Relaxed surfaces of CaHgO2 (Cmcm)

Miller indices refer to the conventional cell with roughly a = 3.6 Å, b = 12.6 Å, c = 36.5 Å. A slab's termination, or an adsorbate's site, needn't be the most stable one. Unless it was free, the lattice is the bulk crystal's, which may come from another functional.

A (110) slab (30 Ca, 30 Hg and 60 O atoms), relaxed in r2SCAN with the first 66 atoms held:
120
Lattice="6.5549 0 0 0 37.4294 0 0 0 29.1129" pbc="T T F"
Hg 0.464 23.321 11.813
Hg 0.464 32.823 11.813
Hg 1.348 1.536 12.062
Hg 1.348 17.179 12.062
O 2.323 23.662 12.335
O 2.323 32.482 12.335
O 3.214 1.203 12.585
O 3.214 17.512 12.585
Ca 3.71 21.781 12.724
Ca 3.71 34.363 12.724
O 3.893 26.115 12.776
Hg 3.938 28.072 12.788
O 3.893 30.029 12.776
O 4.431 7.401 12.927
Hg 4.386 9.357 12.914
O 4.431 11.314 12.927
Ca 4.614 3.067 12.978
Ca 4.614 15.648 12.978
O 5.11 19.917 13.117
O 5.11 36.227 13.117
O 6.002 4.947 13.367
O 6.002 13.767 13.367
Hg 0.421 20.25 13.641
Hg 0.421 35.894 13.641
Hg 1.306 4.606 13.889
Hg 1.306 14.109 13.889
O 2.287 20.582 14.164
O 2.287 35.562 14.164
Ca 2.88 24.841 14.331
Ca 2.88 31.303 14.331
O 3.173 4.271 14.413
O 3.173 14.444 14.413
Ca 3.684 0 14.556
Ca 3.684 18.715 14.556
O 4.194 22.986 14.7
O 4.194 33.158 14.7
Ca 4.487 6.126 14.782
Ca 4.487 12.588 14.782
O 5.08 1.867 14.948
O 5.08 16.847 14.948
Hg 6.061 23.321 15.224
Hg 6.061 32.823 15.224
Hg 0.391 1.536 15.472
Hg 0.391 17.179 15.472
O 1.365 23.662 15.745
O 1.365 32.482 15.745
O 2.257 1.203 15.996
O 2.257 17.512 15.996
Ca 2.753 21.781 16.135
Ca 2.753 34.363 16.135
O 2.936 26.115 16.186
Hg 2.981 28.072 16.199
O 2.936 30.029 16.186
O 3.474 7.401 16.337
Hg 3.429 9.357 16.325
O 3.474 11.314 16.337
Ca 3.657 3.067 16.388
Ca 3.657 15.648 16.388
O 4.153 19.917 16.528
O 4.153 36.227 16.528
O 5.044 4.947 16.778
O 5.044 13.767 16.778
Hg 6.019 20.25 17.051
Hg 6.019 35.894 17.051
Hg 0.349 4.606 17.3
Hg 0.349 14.109 17.3
Ca 4.641 24.709 7.692
Ca 4.641 31.435 7.692
O 6.015 23.082 7.924
O 6.015 33.062 7.924
Hg 1.348 23.28 8.403
Hg 1.348 32.864 8.403
O 3.253 23.514 8.86
O 3.253 32.63 8.86
O 4.705 26.112 9.29
Hg 4.732 28.072 9.327
O 4.705 30.032 9.29
Ca 4.786 21.744 9.418
Ca 4.786 34.4 9.418
O 6.077 19.976 9.817
O 6.077 36.168 9.817
Hg 1.41 20.228 10.239
Hg 1.41 35.916 10.239
O 3.312 20.521 10.667
O 3.312 35.623 10.667
Ca 3.796 24.831 11.003
Ca 3.796 31.313 11.003
Ca 4.757 -0.002 11.232
Ca 4.757 18.717 11.232
O 5.143 23.016 11.268
O 5.143 33.128 11.268
O 6.011 1.803 11.65
O 6.011 16.912 11.65
O 1.356 20.517 17.463
O 1.356 35.627 17.463
O 2.224 4.301 17.845
O 2.224 14.413 17.845
Ca 2.61 0.002 17.881
Ca 2.61 18.712 17.881
Ca 3.571 6.117 18.11
Ca 3.571 12.598 18.11
O 4.055 1.806 18.446
O 4.055 16.909 18.446
Hg 5.957 1.513 18.874
Hg 5.957 17.201 18.874
O 1.29 1.262 19.296
O 1.29 17.453 19.296
Ca 2.581 3.029 19.695
Ca 2.581 15.685 19.695
O 2.662 7.397 19.823
Hg 2.635 9.357 19.786
O 2.662 11.318 19.823
O 4.114 4.799 20.253
O 4.114 13.916 20.253
Hg 6.019 4.565 20.71
Hg 6.019 14.149 20.71
O 1.352 4.367 21.189
O 1.352 14.347 21.189
Ca 2.726 5.994 21.421
Ca 2.726 12.72 21.421

A (113) slab (40 Ca, 40 Hg and 80 O atoms), relaxed in r2SCAN with the first 105 atoms held:
160
Lattice="6.5549 0 0 2.8714 38.8026 0 0 0 31.845" pbc="T T F"
Hg 3.938 24.847 11.75
O 5.044 9.997 11.826
O 3.244 32.608 11.762
Ca 3.657 11.913 11.946
Ca 5.571 37.681 11.919
O 2.257 13.815 12.059
Hg 7.018 29.687 12.062
O 4.194 19.436 12.252
O 3.893 26.738 12.253
Hg 6.904 10.188 12.419
Ca 2.88 21.324 12.386
O 2.323 29.22 12.475
Ca 4.641 34.306 12.633
O 4.087 0.589 12.79
Hg 6.061 19.622 12.846
Ca 3.53 8.486 12.88
O 2.517 3.072 13.012
O 2.216 10.373 13.013
Hg 5.946 0.123 13.204
O 4.153 15.995 13.206
Ca 2.753 17.897 13.319
Ca 3.71 30.932 13.347
O 7.92 19.813 13.439
Hg 2.472 4.963 13.516
O 6.037 36.004 13.503
O 4.13 38.464 13.621
Hg 6.019 16.178 13.799
Hg 7.903 35.546 13.921
O 2.517 6.847 14.044
Ca 2.88 27.557 14.09
O 4.123 12.551 14.163
O 5.11 32.626 14.217
Ca 2.726 14.455 14.278
O 3.214 35.087 14.338
O 1.33 16.36 14.392
Ca 2.572 1.354 14.466
O 2.936 22.063 14.511
Hg 6.976 32.167 14.634
Hg 5.989 12.733 14.756
O 4.194 29.249 14.935
Hg 2.981 23.948 15.039
O 4.087 9.097 15.116
O 8.842 31.709 15.052
Ca 2.7 11.014 15.236
Ca 4.614 36.781 15.209
O 1.3 12.916 15.349
Hg 6.061 28.788 15.352
O 3.237 18.537 15.542
O 2.936 25.838 15.543
Hg 5.946 9.289 15.709
Ca 1.923 20.424 15.676
O 7.92 28.321 15.765
Ca 3.684 33.407 15.923
Hg 5.104 18.722 16.136
O 6.002 38.493 16.08
Ca 2.572 7.587 16.169
O 1.56 2.173 16.302
O 1.259 9.474 16.303
O 3.196 15.096 16.496
Hg 7.861 38.026 16.493
Ca 1.796 16.997 16.609
Ca 2.753 30.032 16.636
O 6.963 18.914 16.729
Hg 1.515 4.063 16.806
O 5.08 35.105 16.793
O 3.173 37.564 16.911
Hg 5.061 15.278 17.089
Hg 6.946 34.647 17.211
O 1.56 5.948 17.334
Ca 8.478 26.657 17.379
O 3.166 11.651 17.453
O 4.153 31.727 17.507
Ca 1.769 13.556 17.567
O 8.812 34.188 17.628
O 6.927 15.46 17.682
Ca 1.615 0.454 17.755
O 1.979 21.164 17.801
Hg 6.019 31.268 17.924
Hg 5.032 11.833 18.046
O 3.237 28.35 18.224
Hg 2.024 23.048 18.329
O 7.885 30.81 18.342
O 3.13 8.198 18.406
Ca 1.742 10.115 18.526
Ca 3.657 35.882 18.498
O 6.897 12.016 18.639
Hg 5.104 27.888 18.641
O 2.28 17.638 18.832
O 1.979 24.939 18.833
Hg 4.989 8.389 18.999
Ca 7.521 19.525 18.965
O 6.963 27.422 19.055
Ca 2.726 32.508 19.212
Hg 4.147 17.823 19.426
O 5.044 37.593 19.37
Ca 1.615 6.687 19.459
O 0.602 1.273 19.592
O 6.857 8.575 19.593
O 2.239 14.196 19.786
Hg 6.904 37.127 19.783
Ca 7.394 16.098 19.899
Ca 8.351 29.133 19.926
O 6.006 18.015 20.019
Hg 0.558 3.164 20.095
O 4.123 34.205 20.083
Ca 4.561 29.404 7.706
O 4.065 23.887 7.893
O 5.974 30.865 8.347
Hg 4.362 25.724 8.373
O 4.64 27.63 8.847
Hg 7.842 30.559 8.795
O 3.952 33.728 8.783
O 5.185 20.344 9.114
Ca 3.911 22.204 9.203
O 3.173 30.168 9.199
Ca 5.396 35.191 9.464
Hg 7.068 20.481 9.582
Ca 4.59 31.952 9.963
O 5.127 16.897 10.063
Ca 3.86 18.802 10.084
O 2.408 20.643 10.086
O 6.854 36.768 10.214
Hg 7.015 17.06 10.52
Hg 8.738 36.421 10.623
Ca 3.815 28.478 10.835
O 6.076 33.552 10.884
O 5.031 13.448 11.021
O 2.362 17.221 11.023
Ca 3.794 15.375 11.053
O 4.091 36.106 11.076
O 3.955 22.939 11.294
Hg 7.956 33.106 11.289
Hg 6.913 13.632 11.517
O 5.154 30.147 11.623
O 8.783 36.723 20.248
Hg 4.138 14.379 20.33
Hg 6.005 33.782 20.464
O 0.543 5.065 20.562
O 3.161 30.698 20.726
O 2.133 10.785 20.827
Ca 7.256 12.639 20.789
O 6.019 14.561 20.831
O 7.882 33.45 20.821
Hg 5.198 30.288 20.885
Ca 3.605 38.373 21.007
Hg 4.036 10.949 21.328
Ca 2.663 34.968 21.676
O 2.091 7.363 21.762
Ca 7.19 9.212 21.758
O 5.924 11.11 21.786
Hg 3.986 7.525 22.266
Ca 0.597 5.813 22.649
O 5.869 7.659 22.736
O 4.227 36.486 22.67
O 0.048 0.356 23.05
Hg 6.133 36.177 23.049
Hg 0.264 2.283 23.508
O 8.016 35.911 23.49
O 0.502 4.127 23.976
Ca 2.886 37.372 24.142

A (001) slab (20 Ca, 20 Hg and 40 O atoms), relaxed in r2SCAN with the first 66 atoms held:
80
Lattice="6.5549 0 0 -1.9143 6.8211 0 0 0 52.4494" pbc="T T F"
Ca 5.625 1.578 11.844
Ca 4.667 4.989 11.844
O 4.201 3.019 13.043
O 3.244 6.429 13.043
Hg 2.335 2.495 13.375
Hg 1.378 5.905 13.375
O 0.47 1.971 13.708
O -0.488 5.382 13.708
Ca 0 0 14.911
Ca -0.957 3.411 14.911
O 5.128 1.439 16.113
O 4.171 4.85 16.113
Hg 3.263 0.916 16.446
Hg 2.306 4.326 16.446
O 1.397 0.392 16.778
O 0.44 3.802 16.778
Ca -0.027 1.832 17.977
Ca -0.984 5.243 17.977
O 5.087 3.267 19.182
O 4.13 6.678 19.182
Hg 3.22 2.743 19.517
Hg 2.263 6.154 19.517
O 1.361 2.221 19.858
O 0.404 5.632 19.858
Ca 0.803 0.225 21.037
Ca -0.154 3.636 21.037
O -0.21 1.781 22.311
O -1.167 5.191 22.311
Hg -0.255 1.768 24.268
Hg -1.212 5.179 24.268
O -0.21 1.781 26.225
O -1.167 5.191 26.225
Ca 0.803 0.225 27.499
Ca -0.154 3.636 27.499
O 1.361 2.221 28.678
O 0.404 5.632 28.678
Hg 3.22 2.743 29.019
Hg 2.263 6.154 29.019
O 5.087 3.267 29.354
O 4.13 6.678 29.354
Ca -0.027 1.832 30.559
Ca -0.984 5.243 30.559
O 1.397 0.392 31.758
O 0.44 3.802 31.758
Hg 3.263 0.916 32.09
Hg 2.306 4.326 32.09
O 5.128 1.439 32.423
O 4.171 4.85 32.423
Ca 0 0 33.625
Ca -0.957 3.411 33.625
O 0.47 1.971 34.828
O -0.488 5.382 34.828
Hg 2.335 2.495 35.161
Hg 1.378 5.905 35.161
O 4.201 3.019 35.493
O 3.244 6.429 35.493
Ca 5.625 1.578 36.692
Ca 4.667 4.989 36.692
O 0.51 0.143 37.896
O -0.447 3.554 37.896
Hg 2.378 0.667 38.231
Hg 1.421 4.078 38.231
O 4.237 1.189 38.573
O 3.28 4.6 38.573
Ca 4.795 3.185 39.752
Ca 3.838 6.596 39.752
O -0.265 1.747 7.968
Ca 4.944 3.051 8.839
Ca 3.829 6.781 8.844
O 3.343 4.597 9.705
O 4.197 1.214 9.983
Hg 1.486 4.057 10.157
Hg 2.325 0.704 10.312
O 0.494 0.108 10.706
O -0.373 3.615 10.695
O -0.965 5.407 40.607
O 5.948 1.587 40.988
Hg 0.868 5.017 41.168
Hg 1.181 2.297 41.373
O 2.553 3.829 41.526

A (111) slab (40 Ca, 40 Hg and 80 O atoms), relaxed in r2SCAN with the first 61 atoms held:
160
Lattice="6.5549 0 0 0.9571 37.5844 0 0 0 28.45" pbc="T T F"
Hg 5.343 8.849 11.818
Ca 4.795 30.885 11.824
O 0.404 4.416 11.869
O 5.388 10.796 12.008
Hg 1.421 22.855 11.989
O 4.201 35.141 12.045
O 4.171 17 12.231
Hg 2.263 4.029 12.358
O 6.108 32.699 12.36
Ca 5.571 15.108 12.453
O 3.28 23.147 12.54
Ca 5.598 36.965 12.605
O 0.404 13.2 12.67
O 4.13 3.647 12.85
Ca 4.667 21.239 12.757
Hg 1.421 32.318 12.851
O 6.067 19.347 12.979
O 6.037 1.205 13.164
Hg 2.263 13.492 13.22
O 4.85 25.55 13.201
O 3.28 31.931 13.34
Ca 5.444 5.462 13.385
Hg 4.895 27.498 13.391
Hg 1.378 19.631 13.53
O 4.85 29.447 13.556
Hg 1.348 0.827 13.656
O 4.13 13.778 13.773
Ca 4.667 33.768 13.898
Ca 5.444 11.897 13.971
O 3.214 0.448 14.147
O 3.244 19.914 14.082
Ca 4.641 18.019 14.303
O 6.037 16.123 14.524
O 6.067 35.589 14.459
Ca 3.838 24.14 14.634
Ca 4.614 2.269 14.707
O 5.151 22.259 14.833
Hg 1.378 35.21 14.95
O 4.431 6.59 15.05
Hg 1.348 16.406 15.075
Hg 4.386 8.539 15.215
Ca 3.838 30.575 15.221
O 6.002 4.106 15.266
O 4.431 10.487 15.405
Hg 7.018 22.545 15.385
O 3.244 34.832 15.441
O 3.214 16.69 15.627
Hg 1.306 3.719 15.755
Ca 4.614 14.798 15.849
O 5.151 32.39 15.756
O 2.323 22.837 15.936
Ca 4.641 36.656 16.001
O 6.002 12.89 16.066
O 3.173 3.338 16.246
Ca 3.71 20.929 16.153
Hg 7.018 32.008 16.248
O 5.11 19.037 16.375
O 5.08 0.896 16.561
Hg 1.306 13.182 16.617
O 3.893 25.241 16.598
O 2.323 31.621 16.736
O 0.734 0.31 7.6
Ca 6.73 18.324 7.683
O 1.459 16.652 7.803
O 6.911 22.914 8.039
Ca 5.568 24.61 7.973
Hg 3.288 36.808 8.086
Ca 0.514 2.691 8.218
Hg 3.344 16.884 8.279
O 5.078 6.721 8.478
Hg 2.262 23.12 8.545
Hg 5.296 8.677 8.62
Ca 5.525 31.354 8.568
O 1.59 4.55 8.654
O 5.238 17.197 8.735
O 4.897 35.828 8.727
Hg 3.532 4.346 8.884
O 5.614 10.592 8.866
O 6.918 32.89 8.984
O 4.174 23.346 9.076
Ca 6.692 15.237 9.188
Ca 6.66 37.302 9.239
O 5.391 3.718 9.256
O 1.358 13.433 9.443
O 7 19.671 9.402
Ca 5.67 21.583 9.471
Hg 2.231 32.637 9.475
O 5.701 25.837 9.715
Ca 6.473 5.736 9.854
Hg 3.238 13.701 9.855
Hg 5.706 27.792 9.882
O 4.127 32.309 9.912
Hg 2.343 19.934 10.006
O 5.657 29.747 9.975
O 0.528 1.484 10.138
O 5.125 14.068 10.311
Ca 6.317 11.983 10.361
Ca 5.506 34.255 10.351
Hg 2.426 1.153 10.489
O 4.215 20.196 10.58
O 4.325 0.77 10.761
Ca 5.588 18.286 10.953
O 7.043 35.86 10.963
O 0.443 16.473 11.104
Ca 5.591 2.638 11.346
Ca 4.749 24.448 11.314
O 6.101 22.594 11.408
Hg 2.347 35.506 11.51
O 5.559 6.895 11.709
Hg 2.307 16.713 11.692
Ca 4.516 5.093 16.704
Hg 3.758 27.184 16.749
Hg 6.965 19.344 16.949
O 3.518 29.133 16.866
Hg 0.379 0.523 17.096
O 3.179 13.381 17.198
Ca 4.562 11.619 17.308
Ca 3.684 33.4 17.262
O 2.289 19.614 17.441
O 2.234 0.173 17.646
Ca 3.658 17.784 17.81
O 4.948 35.274 17.841
O 4.991 15.779 17.936
Hg 6.846 34.887 18.114
O 4.271 22.004 18.221
Ca 3.786 1.748 18.266
Ca 3.034 23.956 18.261
Hg 6.874 16.079 18.417
O 2.187 34.56 18.467
O 5.195 3.673 18.649
O 3.71 6.255 18.602
Hg 3.714 8.202 18.722
Hg 6.177 22.282 18.7
Ca 2.75 30.328 18.73
O 2.204 16.238 18.815
O 3.775 10.138 18.966
Hg 0.531 3.364 19.111
Ca 3.55 14.584 19.149
O 1.505 22.54 19.12
O 3.86 32.341 19.349
Ca 3.571 36.303 19.373
O 5.134 12.746 19.511
Ca 2.75 20.634 19.535
O 2.393 3.137 19.628
O 4.297 18.91 19.607
O 3.669 25.59 19.653
Hg 5.716 31.689 19.724
O 4.377 0.202 19.888
Hg 4.032 27.477 19.922
O 1.109 31.49 19.946
Ca 3.823 4.641 19.998
Hg 0.474 12.951 20
O 4.287 29.425 20.056
Hg 6.109 19.241 20.27
Ca 2.185 33.343 20.392
O 2.347 13.044 20.535
Hg 6.946 36.808 20.529
Ca 3.78 11.497 20.613
O 1.335 19.611 20.893
O 1.988 35.73 21.012

A (111) slab (40 Ca, 40 Hg and 80 O atoms), relaxed in r2SCAN with the first 61 atoms held:
160
Lattice="6.5549 0 0 0.9571 37.5844 0 0 0 28.45" pbc="T T F"
Hg 5.343 8.849 11.818
Ca 4.795 30.885 11.824
O 0.404 4.416 11.869
O 5.388 10.796 12.008
Hg 1.421 22.855 11.989
O 4.201 35.141 12.045
O 4.171 17 12.231
Hg 2.263 4.029 12.358
O 6.108 32.699 12.36
Ca 5.571 15.108 12.453
O 3.28 23.147 12.54
Ca 5.598 36.965 12.605
O 0.404 13.2 12.67
O 4.13 3.647 12.85
Ca 4.667 21.239 12.757
Hg 1.421 32.318 12.851
O 6.067 19.347 12.979
O 6.037 1.205 13.164
Hg 2.263 13.492 13.22
O 4.85 25.55 13.201
O 3.28 31.931 13.34
Ca 5.444 5.462 13.385
Hg 4.895 27.498 13.391
Hg 1.378 19.631 13.53
O 4.85 29.447 13.556
Hg 1.348 0.827 13.656
O 4.13 13.778 13.773
Ca 4.667 33.768 13.898
Ca 5.444 11.897 13.971
O 3.214 0.448 14.147
O 3.244 19.914 14.082
Ca 4.641 18.019 14.303
O 6.037 16.123 14.524
O 6.067 35.589 14.459
Ca 3.838 24.14 14.634
Ca 4.614 2.269 14.707
O 5.151 22.259 14.833
Hg 1.378 35.21 14.95
O 4.431 6.59 15.05
Hg 1.348 16.406 15.075
Hg 4.386 8.539 15.215
Ca 3.838 30.575 15.221
O 6.002 4.106 15.266
O 4.431 10.487 15.405
Hg 7.018 22.545 15.385
O 3.244 34.832 15.441
O 3.214 16.69 15.627
Hg 1.306 3.719 15.755
Ca 4.614 14.798 15.849
O 5.151 32.39 15.756
O 2.323 22.837 15.936
Ca 4.641 36.656 16.001
O 6.002 12.89 16.066
O 3.173 3.338 16.246
Ca 3.71 20.929 16.153
Hg 7.018 32.008 16.248
O 5.11 19.037 16.375
O 5.08 0.896 16.561
Hg 1.306 13.182 16.617
O 3.893 25.241 16.598
O 2.323 31.621 16.736
O 0.674 0.259 7.594
Ca 6.733 18.366 7.672
O 1.47 16.7 7.785
O 6.903 22.917 8.034
Ca 5.562 24.617 7.969
Hg 3.235 36.77 8.092
Ca 0.418 2.595 8.193
Hg 3.355 16.921 8.262
O 5.73 7.165 8.405
Hg 5.625 9.105 8.543
Hg 2.256 23.131 8.544
Ca 5.527 31.327 8.566
O 1.54 4.398 8.665
O 5.563 11.042 8.743
O 5.249 17.223 8.722
O 4.848 35.806 8.744
Hg 3.451 4.149 8.919
O 6.91 32.882 8.983
O 4.168 23.363 9.092
Ca 6.716 15.274 9.167
Ca 6.616 37.251 9.25
O 5.349 3.728 9.252
O 6.999 19.687 9.41
O 1.41 13.499 9.477
Ca 5.663 21.597 9.47
Hg 2.224 32.62 9.47
O 5.718 25.836 9.72
Ca 6.476 5.766 9.842
Hg 3.294 13.744 9.864
Hg 5.727 27.791 9.889
O 4.121 32.29 9.907
Hg 2.34 19.947 10.01
O 5.682 29.749 9.996
O 0.487 1.438 10.131
O 5.172 14.128 10.335
Ca 6.375 12.106 10.447
Ca 5.497 34.218 10.365
Hg 2.391 1.131 10.485
O 4.211 20.202 10.583
O 4.299 0.78 10.755
Ca 5.587 18.291 10.95
O 7.033 35.838 10.973
O 0.445 16.488 11.103
Ca 4.748 24.449 11.309
Ca 5.595 2.633 11.359
O 6.1 22.594 11.412
Hg 2.342 35.493 11.513
O 5.492 6.885 11.69
Hg 2.308 16.724 11.689
Ca 4.514 5.095 16.708
Hg 3.756 27.184 16.747
Hg 6.965 19.344 16.948
O 3.514 29.133 16.865
Hg 0.379 0.524 17.097
O 3.18 13.382 17.193
Ca 4.56 11.619 17.311
Ca 3.684 33.398 17.262
O 2.288 19.614 17.444
O 2.235 0.173 17.644
Ca 3.658 17.781 17.808
O 4.948 35.273 17.838
O 4.991 15.777 17.939
Hg 6.845 34.885 18.113
O 4.269 22.005 18.224
Ca 3.787 1.753 18.271
Ca 3.033 23.954 18.257
Hg 6.875 16.075 18.418
O 2.187 34.559 18.466
O 3.687 6.252 18.588
O 5.19 3.68 18.655
Hg 3.694 8.201 18.718
Hg 6.175 22.285 18.702
Ca 2.752 30.328 18.728
O 2.206 16.238 18.816
O 3.758 10.138 18.955
Hg 0.527 3.371 19.117
Ca 3.548 14.578 19.15
O 1.504 22.543 19.122
O 3.86 32.341 19.348
Ca 3.572 36.303 19.372
O 5.127 12.736 19.512
Ca 2.748 20.636 19.532
O 2.391 3.137 19.627
O 4.295 18.913 19.609
O 3.667 25.596 19.654
Hg 5.716 31.686 19.722
O 4.379 0.197 19.885
Hg 4.041 27.481 19.919
O 1.108 31.488 19.945
Ca 3.812 4.654 20.001
Hg 0.469 12.94 20.001
O 4.298 29.428 20.049
Hg 6.104 19.246 20.275
Ca 2.185 33.343 20.392
O 2.344 13.04 20.531
Hg 6.947 36.804 20.528
Ca 3.771 11.485 20.614
O 1.328 19.625 20.897
O 1.99 35.725 21.011
